Relaxed crystal structures

RbAlTiO4 (Imm2), relaxed in r2SCAN:
{"group": "Imm2", "cell": {"a": 5.739, "b": 8.681, "c": 9.826}, "sites": [["Rb", "2a", 0, 0, 0], ["Rb", "2b", 0, 0.5, 0.1254], ["Al", "4d", 0, 0.1869, 0.3737], ["Ti", "4d", 0, 0.2891, 0.7175], ["O", "2a", 0, 0, 0.3203], ["O", "2b", 0, 0.5, 0.7005], ["O", "4d", 0, 0.2062, 0.5513], ["O", "8e", 0.248, 0.2826, 0.3083]]}

RbAlSiO4 (P63), relaxed in r2SCAN:
{"group": "P6_3", "cell": {"a": 5.266, "c": 8.812}, "sites": [["Rb", "2a", 0, 0, 0.25], ["Al", "2b", "1/3", "2/3", 0.0587], ["Si", "2b", "1/3", "2/3", 0.4402], ["O", "6c", 0.6022, 0.0141, 0.9986], ["O", "2b", "1/3", "2/3", 0.2563]]}

LiAlSiO4 (C2221), relaxed in r2SCAN:
{"group": "C222_1", "cell": {"a": 7.118, "b": 7.029, "c": 6.455}, "sites": [["Li", "4a", 0.805, 0, 0], ["Al", "4a", 0.1819, 0, 0], ["Si", "4b", 0, 0.6788, 0.25], ["O", "8c", 0.3133, 0.9527, 0.7759], ["O", "8c", 0.0225, 0.8143, 0.048]]}

LiAlSiO4 (I212121), relaxed in r2SCAN:
{"group": "I2_12_12_1", "cell": {"a": 6.631, "b": 6.638, "c": 6.443}, "sites": [["Li", "4a", 0.8605, 0, 0.25], ["Al", "4b", 0.25, 0.8976, 0], ["Si", "4c", 0, 0.25, 0.8642], ["O", "8d", 0.2977, 0.258, 0.2827], ["O", "8d", 0.0291, 0.0499, 0.0091]]}

BeAlBO4 (I212121), relaxed in r2SCAN:
{"group": "I2_12_12_1", "cell": {"a": 6.283, "b": 5.903, "c": 5.933}, "sites": [["Be", "4a", 0.8445, 0, 0.25], ["Al", "4b", 0.25, 0.9007, 0], ["B", "4c", 0, 0.25, 0.8877], ["O", "8d", 0.3041, 0.2653, 0.2568], ["O", "8d", 0.0058, 0.045, 0.0326]]}

Al(SO4)F (I212121), relaxed in r2SCAN:
{"group": "I2_12_12_1", "cell": {"a": 7.797, "b": 9.901, "c": 4.049}, "sites": [["F", "4a", 0.1671, 0, 0.25], ["Al", "4b", 0.25, 0.8614, 0], ["S", "4c", 0, 0.25, 0.0093], ["O", "8d", 0.4541, 0.8634, 0.2897], ["O", "8d", 0.3538, 0.7234, 0.7366]]}

SrAlBO4 (P63), relaxed in r2SCAN:
{"group": "P6_3", "cell": {"a": 4.795, "c": 8.28}, "sites": [["Sr", "2a", 0, 0, 0.25], ["Al", "2b", "1/3", "2/3", 0.039], ["B", "2b", "1/3", "2/3", 0.4279], ["O", "6c", 0.6601, 0.037, 0.9819], ["O", "2b", "1/3", "2/3", 0.2483]]}

SrAlBO4 (I-4), relaxed in r2SCAN:
{"group": "I-4", "cell": {"a": 5.052, "c": 6.689}, "sites": [["Al", "2a", 0, 0, 0], ["B", "2c", 0, 0.5, 0.25], ["Sr", "2d", 0, 0.5, 0.75], ["O", "8g", 0.1091, 0.2827, 0.1246]]}

LiAlSiO4 (C2221), relaxed in r2SCAN:
{"group": "C222_1", "cell": {"a": 7.096, "b": 7.218, "c": 6.287}, "sites": [["Li", "4b", 0, 0.3153, 0.25], ["Al", "4a", 0.1726, 0, 0], ["Si", "4b", 0, 0.6759, 0.25], ["O", "8c", 0.3228, 0.9639, 0.7846], ["O", "8c", 0.0336, 0.8022, 0.0384]]}
